Relaxed structures: I4/mmm K2HgO2(110) on I41/amd TiO2(101)

1 cell of K2HgO2(110) on 2 of TiO2(101), with [1-10] along [1-1-1]; the film is strained by +1.9% and −0.2% in the plane and −0.8% along its normal. The learned potential PET-MAD placed the film on the substrate, for up to three pairs of terminations. DFT then relaxed up to 6 Å on each side of the interface, with the rest of the substrate held and the rest of the film rigid, and the same atoms of each slab alone.

The interface (7 Hg, 14 K, 62 O and 24 Ti atoms), relaxed in r2SCAN+rVV10:
107
Lattice="1.8927 5.1208 0 -7.5706 0 0 0 0 51.2" pbc="T T F"
O -3.79 0.949 6.739
O -0.004 0.949 6.739
O -5.68 3.062 7.372
O -1.895 3.062 7.372
Ti -3.789 2.561 7.594
Ti -0.004 2.561 7.594
O -3.788 4.516 8.144
O -0.003 4.516 8.144
Ti -5.687 4.893 8.162
Ti -1.901 4.893 8.162
O -3.787 1.625 9.103
O -0.002 1.625 9.103
O -5.679 4.502 10.2
O -1.894 4.502 10.2
Ti -3.781 1.137 10.998
Ti 0.004 1.137 10.998
O -5.678 1.54 11.124
O -1.893 1.54 11.124
O -3.785 3.019 11.679
O 0 3.019 11.679
Ti -5.678 3.386 11.825
Ti -1.893 3.386 11.825
O -3.785 0.108 12.558
O 0 0.108 12.558
O -5.678 3.053 13.73
O -1.893 3.053 13.73
Ti -5.678 4.897 14.463
Ti -1.893 4.897 14.463
O -5.678 0.143 14.609
O -1.893 0.143 14.609
O -3.785 1.62 15.196
O 0 1.62 15.196
Ti -5.678 1.986 15.342
Ti -1.893 1.986 15.342
O -5.678 3.83 16.076
O -1.893 3.83 16.076
O -5.678 1.654 17.247
O -1.893 1.654 17.247
Ti -5.678 3.498 17.98
Ti -1.893 3.498 17.98
O -3.785 3.865 18.126
O 0 3.865 18.126
O -3.785 0.221 18.714
O 0 0.221 18.714
Ti -5.678 0.588 18.86
Ti -1.893 0.588 18.86
O -5.678 2.431 19.593
O -1.893 2.431 19.593
O -5.678 0.255 20.764
O -1.893 0.255 20.764
Ti -5.678 2.099 21.498
Ti -1.893 2.099 21.498
O -0.004 2.481 21.621
O -3.79 2.461 21.656
O -5.674 3.935 22.233
O -1.897 3.943 22.231
Ti -3.79 4.321 22.376
Ti -0.001 4.307 22.357
O -5.75 1.024 23.109
O -1.886 1.032 23.089
O -3.741 3.985 24.3
O 0.028 3.971 24.258
Ti -5.715 0.701 25.044
Ti -1.935 0.748 25
O -3.825 1.169 25.102
O -0.03 1.122 25.237
O -5.69 2.599 25.849
O -1.891 2.588 25.905
Ti -3.759 2.993 25.942
Ti -0.016 3.051 25.916
O -0.194 4.811 26.502
O -3.883 4.763 26.63
O -3.581 2.251 27.94
O 0.113 2.766 28.05
K -0.469 0.34 28.175
Hg -5.515 2.379 28.325
K -1.97 4.444 28.287
K -2.931 1.696 30.773
O -0.482 0.479 30.904
K 0.026 3.245 30.905
O -2.383 4.431 30.95
Hg -4.268 5.02 30.953
K -0.873 0.715 33.579
O -3.309 1.9 33.578
Hg -5.205 2.454 33.581
O 0.466 2.999 33.581
K -1.973 4.185 33.581
O -0.48 0.439 36.286
K -2.919 1.624 36.286
K 0.073 3.276 36.284
O -2.362 4.46 36.283
Hg -4.259 5.015 36.286
K -0.873 0.715 38.989
O -3.309 1.9 38.988
Hg -5.205 2.454 38.991
O 0.466 2.999 38.991
K -1.973 4.185 38.991
O -0.447 0.569 41.728
K -2.933 1.612 41.693
K 0.086 3.294 41.69
O -2.4 4.336 41.728
Hg -4.261 5.015 41.724
K -0.884 0.769 44.427
O -3.363 1.747 44.389
Hg -5.209 2.457 44.396
O 0.512 3.157 44.388
K -1.961 4.136 44.431

The strained slab of I4/mmm K2HgO2(110) alone (7 Hg, 14 K and 14 O atoms), relaxed in r2SCAN+rVV10:
35
Lattice="1.8927 5.1208 0 -7.5706 0 0 0 0 30.24" pbc="T T F"
K -0.888 0.751 6.994
O -3.36 1.728 7.041
Hg -5.205 2.43 7.043
O 0.521 3.133 7.041
K -1.951 4.109 6.993
O -0.438 0.546 9.687
K -2.939 1.589 9.718
K 0.1 3.271 9.719
O -2.401 4.313 9.687
Hg -4.258 4.99 9.688
K -0.87 0.694 12.414
O -3.306 1.878 12.413
Hg -5.202 2.433 12.415
O 0.469 2.978 12.416
K -1.97 4.163 12.416
O -0.477 0.418 15.121
K -2.916 1.603 15.121
K 0.076 3.255 15.119
O -2.359 4.439 15.118
Hg -4.256 4.993 15.121
K -0.87 0.694 17.824
O -3.306 1.878 17.823
Hg -5.202 2.433 17.826
O 0.469 2.978 17.826
K -1.97 4.163 17.826
K -2.93 1.591 20.528
K 0.089 3.272 20.525
O -0.445 0.547 20.563
O -2.398 4.315 20.563
Hg -4.258 4.994 20.559
O -3.36 1.726 23.224
Hg -5.206 2.435 23.231
O 0.515 3.136 23.223
K -0.881 0.747 23.262
K -1.958 4.115 23.266
